Relaxed structures from a DFT study of C on Si's site at the 90° Shockley partial in Si (Fd-3m)

They can include metastable forms and reference structures, such as a clean host or a free molecule. Learned potentials proposed many of the starting structures, and made any amorphous part.

The defect in the dipole's cell (CSi575), relaxed in r2SCAN:
576
Lattice="18.8433 -18.9121 -0.0004 21.0148 18.9121 -0.0003 0 0 15.3992" pbc="T T T"
Si 23.084 -12.995 0.046
Si 18.67 -12.204 0.042
Si 25.257 -12.159 0.036
Si 11.923 -9.849 0.036
Si 14.164 -9.048 0.001
Si 26.188 9.063 0.039
Si 15.245 9.834 0.007
Si 15.176 12.166 0.039
Si 21.747 12.207 0.043
Si 17.345 13.001 0.044
Si 21.007 -16.158 0.108
Si 16.554 -15.352 0.098
Si 16.454 -12.991 0.051
Si 7.466 -6.657 0.058
Si 9.699 -5.789 0.051
Si 9.69 -3.372 0.072
Si 31.779 -2.887 0.129
Si 5.063 -2.752 0.113
Si 35.36 2.75 0.112
Si 8.65 2.898 0.129
Si 30.726 3.382 0.07
Si 4.34 3.563 0.106
Si 30.712 5.798 0.05
Si 32.945 6.664 0.055
Si 21.781 9.856 0.09
Si 28.449 9.858 0.056
Si 23.964 12.993 0.057
Si 17.245 15.351 0.106
Si 23.868 15.352 0.098
Si 19.433 16.123 0.128
Si 37.953 -0.42 0.207
Si 2.479 0.396 0.201
Si 4.737 -0.396 0.264
Si 35.693 0.391 0.266
Si 31.335 -0.608 0.534
Si 9.091 0.619 0.536
Si 29.063 -0.615 1.421
Si 11.363 0.632 1.424
Si 15.746 -0.392 1.687
Si 22.416 -0.382 1.747
Si 18.008 0.401 1.749
Si 24.676 0.414 1.685
Si 26.371 -5.92 1.839
Si 26.433 -3.58 1.798
Si 13.148 -3.471 1.823
Si 19.901 -3.539 1.822
Si 28.649 -2.897 1.781
Si 15.449 -2.738 1.816
Si 22.138 -2.732 1.81
Si 18.289 2.752 1.812
Si 24.97 2.761 1.814
Si 11.783 2.914 1.783
Si 27.271 3.489 1.822
Si 13.998 3.603 1.799
Si 20.522 3.558 1.825
Si 14.066 5.941 1.842
Si 15.291 -9.839 1.931
Si 21.948 -9.844 1.916
Si 28.529 -9.797 1.861
Si 17.524 -9.055 1.917
Si 24.146 -9.037 1.905
Si 30.742 -6.787 1.857
Si 17.559 -6.691 1.874
Si 24.166 -6.692 1.862
Si 13.083 -5.853 1.879
Si 19.793 -5.899 1.863
Si 20.634 5.917 1.873
Si 27.331 5.87 1.882
Si 16.275 6.713 1.867
Si 9.688 6.799 1.858
Si 22.829 6.786 1.931
Si 16.352 9.051 1.936
Si 11.916 9.808 1.862
Si 17.694 -16.148 2.03
Si 19.891 -15.353 2.023
Si 13.089 -13.019 1.985
Si 19.785 -12.996 1.973
Si 15.316 -12.211 1.971
Si 21.984 -12.2 1.963
Si 10.807 -9.025 1.961
Si 10.825 -6.62 1.962
Si 32.921 -5.983 1.967
Si 6.314 -5.889 1.988
Si 32.859 -3.651 2.041
Si 6.236 -3.52 2.027
Si 34.989 -2.762 2.041
Si 8.459 -2.65 2.034
Si 31.957 2.658 2.031
Si 5.438 2.76 2.043
Si 34.18 3.519 2.023
Si 7.566 3.657 2.041
Si 7.509 5.99 1.967
Si 29.59 6.631 1.963
Si 29.599 9.036 1.962
Si 18.573 9.859 1.963
Si 25.039 9.854 1.989
Si 18.447 12.204 1.959
Si 25.103 12.216 1.977
Si 20.668 12.911 2.018
Si 22.726 16.136 2.032
Si 1.406 -0.413 2.119
Si 39.016 0.402 2.119
Si 20.552 15.294 2.054
Si 34.62 -0.415 2.214
Si 5.8 0.409 2.219
Si 22.734 9.181 2.194
Si 8.084 -0.312 2.394
Si 32.339 0.321 2.394
Si 12.383 -0.295 3.418
Si 28.048 0.318 3.416
Si 25.752 -0.387 3.586
Si 14.68 0.422 3.587
Si 29.652 -3.746 3.732
Si 16.552 -3.537 3.746
Si 23.204 -3.526 3.739
Si 18.814 -2.748 3.743
Si 25.425 -2.732 3.715
Si 12.027 -2.64 3.74
Si 19.084 -0.397 3.679
Si 21.339 0.412 3.678
Si 28.396 2.66 3.739
Si 15.02 2.773 3.714
Si 21.609 2.762 3.743
Si 17.248 3.581 3.738
Si 23.868 3.554 3.744
Si 10.776 3.76 3.732
Si 18.638 -9.842 3.848
Si 25.23 -9.825 3.835
Si 20.854 -9.048 3.836
Si 27.428 -9.048 3.789
Si 14.196 -6.667 3.809
Si 20.885 -6.689 3.793
Si 27.427 -6.727 3.769
Si 29.647 -6.051 3.77
Si 16.452 -5.901 3.794
Si 23.1 -5.884 3.782
Si 23.961 5.916 3.793
Si 17.376 5.954 3.782
Si 10.784 6.065 3.771
Si 13.004 6.741 3.768
Si 26.215 6.685 3.809
Si 19.607 6.793 3.794
Si 13.018 9.061 3.788
Si 19.895 9.184 3.837
Si 15.218 9.835 3.833
C 21.785 9.853 3.849
Si 16.555 -15.352 3.947
Si 16.455 -12.991 3.901
Si 23.083 -12.994 3.895
Si 18.67 -12.203 3.892
Si 25.256 -12.159 3.885
Si 11.923 -9.85 3.885
Si 14.164 -9.048 3.851
Si 7.475 -6.653 3.905
Si 9.705 -5.785 3.899
Si 9.696 -3.369 3.919
Si 30.727 3.381 3.919
Si 30.714 5.798 3.899
Si 32.947 6.663 3.904
Si 26.247 9.067 3.852
Si 28.489 9.861 3.886
Si 21.764 11.868 3.882
Si 15.177 12.168 3.886
Si 23.915 12.91 3.9
Si 17.352 12.995 3.895
Si 23.827 15.296 3.947
Si 21.006 -16.159 3.956
Si 31.778 -2.887 3.979
Si 5.033 -2.79 3.963
Si 37.949 -0.407 4.048
Si 2.475 0.394 4.048
Si 35.359 2.753 3.962
Si 8.65 2.897 3.978
Si 4.338 3.564 3.954
Si 17.245 15.347 3.954
Si 19.425 16.144 3.957
Si 4.723 -0.421 4.113
Si 35.69 0.395 4.114
Si 31.334 -0.608 4.384
Si 9.091 0.618 4.385
Si 29.063 -0.615 5.271
Si 11.363 0.631 5.272
Si 15.746 -0.391 5.536
Si 24.676 0.415 5.537
Si 22.733 9.177 5.491
Si 26.433 -3.58 5.649
Si 28.648 -2.897 5.631
Si 22.415 -0.381 5.597
Si 18.007 0.402 5.595
Si 11.783 2.913 5.63
Si 13.999 3.602 5.646
Si 28.529 -9.797 5.711
Si 30.742 -6.787 5.706
Si 17.559 -6.691 5.724
Si 24.166 -6.692 5.712
Si 13.083 -5.853 5.729
Si 19.793 -5.899 5.714
Si 26.371 -5.92 5.689
Si 13.148 -3.472 5.672
Si 19.901 -3.539 5.672
Si 15.449 -2.738 5.664
Si 22.138 -2.732 5.661
Si 18.288 2.752 5.658
Si 24.969 2.762 5.664
Si 27.271 3.489 5.671
Si 20.521 3.557 5.668
Si 14.067 5.94 5.685
Si 20.633 5.916 5.705
Si 27.331 5.87 5.727
Si 16.276 6.712 5.706
Si 9.688 6.798 5.707
Si 22.829 6.781 5.669
Si 16.353 9.051 5.72
Si 11.916 9.808 5.709
Si 18.573 9.861 5.72
Si 25.038 9.853 5.724
Si 13.089 -13.019 5.836
Si 19.786 -12.996 5.823
Si 15.316 -12.211 5.821
Si 21.984 -12.2 5.813
Si 15.291 -9.839 5.781
Si 21.948 -9.844 5.766
Si 17.524 -9.055 5.768
Si 10.807 -9.025 5.812
Si 24.146 -9.037 5.755
Si 10.825 -6.62 5.812
Si 32.922 -5.983 5.815
Si 6.314 -5.889 5.833
Si 7.509 5.99 5.816
Si 29.59 6.631 5.811
Si 29.6 9.036 5.811
Si 18.449 12.204 5.817
Si 25.103 12.214 5.813
Si 20.67 12.911 5.771
Si 20.551 15.295 5.843
Si 17.694 -16.147 5.879
Si 19.891 -15.353 5.872
Si 32.859 -3.651 5.891
Si 6.237 -3.52 5.872
Si 34.989 -2.762 5.888
Si 8.459 -2.651 5.878
Si 31.957 2.659 5.881
Si 5.438 2.76 5.886
Si 34.18 3.52 5.874
Si 7.566 3.657 5.889
Si 22.725 16.135 5.877
Si 1.406 -0.413 5.965
Si 39.016 0.403 5.965
Si 34.62 -0.415 6.062
Si 5.798 0.409 6.056
Si 8.082 -0.313 6.241
Si 32.339 0.321 6.243
Si 12.375 -0.303 7.266
Si 28.047 0.318 7.266
Si 25.752 -0.387 7.437
Si 14.669 0.408 7.436
Si 19.084 -0.392 7.527
Si 21.339 0.418 7.526
Si 27.429 -9.047 7.638
Si 20.885 -6.689 7.644
Si 27.427 -6.726 7.619
Si 29.647 -6.051 7.619
Si 16.451 -5.9 7.643
Si 23.1 -5.884 7.633
Si 29.652 -3.745 7.582
Si 16.552 -3.536 7.596
Si 23.204 -3.526 7.59
Si 18.814 -2.745 7.592
Si 25.426 -2.732 7.566
Si 12.021 -2.646 7.588
Si 28.395 2.661 7.588
Si 15.001 2.752 7.564
Si 21.607 2.772 7.589
Si 17.223 3.544 7.588
Si 23.856 3.595 7.574
Si 10.778 3.759 7.581
Si 17.331 5.901 7.63
Si 23.945 5.975 7.608
Si 10.788 6.065 7.619
Si 13.009 6.742 7.614
Si 19.544 6.708 7.637
Si 26.211 6.688 7.65
Si 13.038 9.062 7.624
Si 21.782 9.856 7.606
Si 23.084 -12.995 7.744
Si 18.67 -12.204 7.742
Si 25.257 -12.159 7.735
Si 11.923 -9.849 7.735
Si 18.637 -9.842 7.699
Si 25.231 -9.824 7.684
Si 14.164 -9.048 7.702
Si 20.854 -9.048 7.687
Si 14.196 -6.667 7.659
Si 9.699 -5.789 7.748
Si 30.713 5.799 7.749
Si 19.575 9.068 7.684
Si 26.189 9.064 7.665
Si 15.247 9.833 7.659
Si 28.45 9.859 7.715
Si 15.177 12.165 7.732
Si 21.747 12.206 7.737
Si 17.346 13.001 7.744
Si 23.963 12.992 7.745
Si 21.007 -16.158 7.804
Si 16.554 -15.352 7.796
Si 16.454 -12.991 7.752
Si 7.466 -6.656 7.752
Si 9.69 -3.372 7.767
Si 31.779 -2.886 7.828
Si 5.063 -2.753 7.812
Si 35.359 2.751 7.811
Si 8.651 2.897 7.826
Si 30.726 3.382 7.769
Si 4.34 3.563 7.801
Si 32.945 6.664 7.754
Si 17.245 15.351 7.802
Si 23.867 15.351 7.795
Si 19.432 16.126 7.786
Si 37.952 -0.418 7.889
Si 2.478 0.395 7.895
Si 4.737 -0.397 7.964
Si 35.693 0.393 7.962
Si 31.334 -0.608 8.234
Si 9.089 0.618 8.232
Si 29.062 -0.613 9.121
Si 11.36 0.629 9.121
Si 15.745 -0.394 9.386
Si 22.414 -0.377 9.445
Si 18.007 0.399 9.447
Si 24.672 0.431 9.379
Si 26.372 -5.918 9.54
Si 26.433 -3.577 9.501
Si 13.146 -3.473 9.522
Si 19.901 -3.537 9.521
Si 28.65 -2.896 9.482
Si 15.448 -2.74 9.514
Si 22.137 -2.728 9.509
Si 18.287 2.748 9.51
Si 24.96 2.785 9.5
Si 11.778 2.911 9.481
Si 27.267 3.494 9.517
Si 13.993 3.597 9.497
Si 20.522 3.558 9.52
Si 14.058 5.936 9.538
Si 15.288 -9.839 9.633
Si 21.951 -9.845 9.616
Si 28.538 -9.796 9.555
Si 17.522 -9.055 9.618
Si 24.149 -9.037 9.606
Si 30.744 -6.788 9.554
Si 17.558 -6.69 9.574
Si 24.167 -6.692 9.562
Si 13.08 -5.854 9.579
Si 19.792 -5.898 9.563
Si 20.63 5.917 9.56
Si 27.326 5.874 9.574
Si 16.264 6.705 9.56
Si 22.859 6.715 9.567
Si 9.692 6.799 9.556
Si 16.291 9.049 9.602
Si 29.58 9.038 9.649
Si 22.889 9.073 9.573
Si 11.927 9.808 9.55
Si 25.118 9.849 9.624
Si 18.484 9.857 9.617
Si 17.693 -16.151 9.727
Si 19.891 -15.355 9.722
Si 13.087 -13.018 9.685
Si 19.786 -12.997 9.673
Si 15.315 -12.211 9.671
Si 21.985 -12.201 9.663
Si 10.794 -9.025 9.655
Si 10.821 -6.62 9.661
Si 32.922 -5.984 9.663
Si 6.312 -5.887 9.684
Si 32.862 -3.652 9.738
Si 6.241 -3.515 9.723
Si 34.991 -2.759 9.737
Si 8.463 -2.649 9.73
Si 31.955 2.66 9.731
Si 5.439 2.768 9.738
Si 34.178 3.52 9.723
Si 7.569 3.66 9.739
Si 7.512 5.992 9.665
Si 29.586 6.634 9.658
Si 18.441 12.209 9.664
Si 25.1 12.219 9.667
Si 20.639 13 9.671
Si 20.535 15.353 9.721
Si 22.731 16.148 9.728
Si 1.41 -0.404 9.817
Si 39.014 0.398 9.811
Si 34.621 -0.412 9.911
Si 5.804 0.42 9.912
Si 8.085 -0.311 10.093
Si 32.34 0.322 10.093
Si 12.374 -0.304 11.117
Si 28.045 0.323 11.116
Si 25.745 -0.371 11.286
Si 14.669 0.407 11.286
Si 29.655 -3.747 11.432
Si 16.551 -3.538 11.446
Si 23.204 -3.523 11.438
Si 18.813 -2.748 11.442
Si 25.423 -2.722 11.414
Si 12.023 -2.646 11.439
Si 19.084 -0.396 11.378
Si 21.339 0.416 11.378
Si 28.389 2.666 11.438
Si 14.999 2.751 11.414
Si 21.608 2.768 11.442
Si 17.222 3.542 11.439
Si 23.866 3.565 11.445
Si 10.775 3.759 11.432
Si 18.638 -9.843 11.547
Si 25.238 -9.824 11.534
Si 20.855 -9.048 11.535
Si 27.439 -9.049 11.487
Si 14.193 -6.667 11.508
Si 20.886 -6.688 11.493
Si 27.43 -6.728 11.468
Si 29.65 -6.053 11.469
Si 16.45 -5.901 11.493
Si 23.101 -5.882 11.482
Si 17.327 5.898 11.482
Si 23.964 5.928 11.493
Si 10.784 6.064 11.47
Si 13.004 6.74 11.468
Si 19.541 6.704 11.493
Si 26.219 6.683 11.509
Si 13.01 9.061 11.488
Si 19.575 9.061 11.536
Si 15.205 9.835 11.533
Si 21.787 9.854 11.548
Si 16.555 -15.356 11.647
Si 16.455 -12.994 11.601
Si 23.086 -12.992 11.594
Si 18.67 -12.204 11.591
Si 25.26 -12.159 11.585
Si 11.908 -9.849 11.585
Si 14.155 -9.049 11.551
Si 7.468 -6.655 11.604
Si 9.7 -5.788 11.599
Si 9.692 -3.371 11.619
Si 30.722 3.385 11.619
Si 30.707 5.801 11.599
Si 32.941 6.663 11.604
Si 26.241 9.061 11.551
Si 28.48 9.859 11.585
Si 15.17 12.168 11.585
Si 21.752 12.211 11.59
Si 17.342 13.002 11.594
Si 23.967 12.998 11.6
Si 23.869 15.357 11.646
Si 21.007 -16.154 11.656
Si 31.782 -2.888 11.678
Si 5.065 -2.749 11.662
Si 37.945 -0.398 11.748
Si 2.48 0.4 11.748
Si 35.357 2.755 11.661
Si 8.649 2.897 11.677
Si 4.341 3.566 11.653
Si 17.242 15.354 11.653
Si 19.419 16.158 11.656
Si 4.738 -0.393 11.814
Si 35.688 0.399 11.814
Si 31.336 -0.609 12.082
Si 9.09 0.619 12.084
Si 29.063 -0.614 12.968
Si 11.361 0.629 12.972
Si 15.745 -0.394 13.236
Si 24.672 0.429 13.243
Si 26.432 -3.578 13.345
Si 28.649 -2.897 13.329
Si 22.414 -0.377 13.298
Si 18.007 0.399 13.297
Si 11.778 2.911 13.332
Si 13.993 3.598 13.348
Si 28.536 -9.796 13.416
Si 30.743 -6.788 13.408
Si 17.558 -6.691 13.423
Si 24.167 -6.692 13.411
Si 13.08 -5.854 13.429
Si 19.792 -5.898 13.413
Si 26.372 -5.919 13.386
Si 13.146 -3.473 13.373
Si 19.901 -3.537 13.372
Si 15.448 -2.74 13.365
Si 22.137 -2.729 13.36
Si 18.287 2.748 13.36
Si 24.962 2.783 13.377
Si 27.267 3.494 13.375
Si 20.522 3.558 13.373
Si 14.059 5.936 13.389
Si 20.63 5.917 13.416
Si 27.325 5.874 13.435
Si 16.265 6.706 13.413
Si 22.859 6.715 13.431
Si 9.691 6.8 13.409
Si 11.925 9.808 13.42
Si 13.087 -13.018 13.535
Si 19.786 -12.997 13.523
Si 15.315 -12.212 13.519
Si 21.984 -12.201 13.513
Si 15.288 -9.839 13.479
Si 21.951 -9.845 13.465
Si 17.522 -9.055 13.466
Si 10.794 -9.025 13.518
Si 24.149 -9.037 13.452
Si 10.821 -6.62 13.513
Si 32.921 -5.984 13.518
Si 6.312 -5.887 13.536
Si 7.512 5.992 13.517
Si 29.585 6.633 13.516
Si 16.291 9.049 13.455
Si 29.579 9.037 13.524
Si 22.889 9.073 13.511
Si 25.117 9.849 13.488
Si 18.484 9.857 13.465
Si 18.441 12.21 13.511
Si 25.1 12.219 13.523
Si 20.639 13 13.521
Si 17.693 -16.152 13.582
Si 19.89 -15.355 13.573
Si 32.862 -3.652 13.592
Si 6.242 -3.515 13.574
Si 34.991 -2.759 13.59
Si 8.463 -2.649 13.581
Si 31.955 2.659 13.58
Si 5.439 2.768 13.59
Si 34.179 3.52 13.574
Si 7.569 3.66 13.591
Si 20.535 15.353 13.575
Si 22.731 16.148 13.58
Si 1.41 -0.405 13.667
Si 39.015 0.397 13.671
Si 34.62 -0.413 13.763
Si 5.805 0.42 13.764
Si 8.086 -0.311 13.944
Si 32.339 0.322 13.943
Si 12.374 -0.303 14.967
Si 28.048 0.318 14.965
Si 25.752 -0.388 15.135
Si 14.669 0.408 15.137
Si 19.084 -0.393 15.229
Si 21.34 0.418 15.229
Si 27.428 -9.047 15.338
Si 20.885 -6.689 15.342
Si 27.427 -6.726 15.317
Si 29.647 -6.051 15.32
Si 16.451 -5.9 15.343
Si 23.1 -5.884 15.331
Si 29.652 -3.746 15.281
Si 16.552 -3.536 15.296
Si 23.204 -3.526 15.288
Si 18.814 -2.746 15.293
Si 25.426 -2.733 15.263
Si 12.021 -2.646 15.29
Si 28.395 2.661 15.288
Si 15.001 2.752 15.264
Si 21.609 2.772 15.296
Si 17.223 3.545 15.289
Si 23.857 3.593 15.316
Si 10.777 3.76 15.284
Si 17.332 5.902 15.333
Si 10.787 6.066 15.322
Si 13.008 6.742 15.321
Si 19.544 6.709 15.349
Si 18.637 -9.842 15.396
Si 25.23 -9.824 15.384
Si 20.854 -9.049 15.384
Si 14.196 -6.667 15.358
Si 23.944 5.974 15.38
Si 26.209 6.688 15.368
Si 13.036 9.062 15.35
Si 19.575 9.068 15.387
